Relaxed crystal structures

Re4Al3 (I4/mmm), relaxed in r2SCAN:
{"group": "I4/mmm", "cell": {"a": 3.025, "c": 21.619}, "sites": [["Re", "4e", 0, 0, 0.1466], ["Re", "4e", 0, 0, 0.4265], ["Al", "2a", 0, 0, 0], ["Al", "4e", 0, 0, 0.2865]]}

W2Re2Al3 (I4/mmm), relaxed in r2SCAN:
{"group": "I4/mmm", "cell": {"a": 3.129, "c": 20.978}, "sites": [["Re", "4e", 0, 0, 0.1463], ["W", "4e", 0, 0, 0.4244], ["Al", "2a", 0, 0, 0], ["Al", "4e", 0, 0, 0.2862]]}

WRe4Al4 (I4/mmm), relaxed in r2SCAN:
{"group": "I4/mmm", "cell": {"a": 3.122, "c": 26.583}, "sites": [["W", "2a", 0, 0, 0], ["Re", "4e", 0, 0, 0.4413], ["Re", "4e", 0, 0, 0.2206], ["Al", "4e", 0, 0, 0.1106], ["Al", "4e", 0, 0, 0.3329]]}

Re4Al3 (P4/nmm), relaxed in r2SCAN:
{"group": "P4/nmm", "origin": 2, "cell": {"a": 3.029, "c": 21.556}, "sites": [["Re", "2c", 0.25, 0.25, 0.0351], ["Al", "2c", 0.25, 0.25, 0.8907], ["Re", "2c", 0.25, 0.25, 0.1825], ["Re", "2c", 0.25, 0.25, 0.7439], ["Al", "2c", 0.25, 0.25, 0.3225], ["Al", "2c", 0.25, 0.25, 0.6048], ["Re", "2c", 0.25, 0.25, 0.4626]]}

Re4Al3 (R-3), relaxed in r2SCAN:
{"group": "R-3", "cell": {"a": 11.398, "c": 5.277}, "sites": [["Re", "3a", 0, 0, 0], ["Re", "3b", 0, 0, 0.5], ["Re", "18f", 0.4251, 0.1427, 0.0099], ["Al", "18f", 0.4274, 0.1449, 0.5096]]}
